Relaxed structures: P63/mmc PtSb(10-10) on P63/mmc PdTe(10-10)

1 cell of PtSb(10-10) on 1 of PdTe(10-10), with [1-210] along [1-210]; the film is strained by +3.4% and +0.2% in the plane and −1.8% along its normal. The learned potential PET-MAD placed the film on the substrate, for up to three pairs of terminations. DFT then relaxed up to 6 Å on each side of the interface, with the rest of the substrate held and the rest of the film rigid, and the same atoms of each slab alone.

The strained slab of P63/mmc PtSb(10-10) alone (8 Pt and 8 Sb atoms), relaxed in r2SCAN+rVV10:
16
Lattice="4.1701 0 0 0 5.7084 0 0 0 25.92" pbc="T T F"
Sb 0.002 1.42 6.623
Pt 2.087 0.01 7.794
Pt 2.087 2.829 7.793
Sb 0.002 4.273 8.76
Sb 2.089 1.42 10.116
Pt 0.004 2.863 11.196
Pt 0.004 5.686 11.193
Sb 2.089 4.275 12.357
Sb 0.004 1.421 13.565
Pt 2.085 0 14.713
Pt 2.09 2.84 14.717
Sb 0.003 4.272 15.83
Sb 2.086 1.416 17.143
Pt 4.168 2.862 18.121
Pt 0 5.676 18.123
Sb 2.088 4.272 19.315
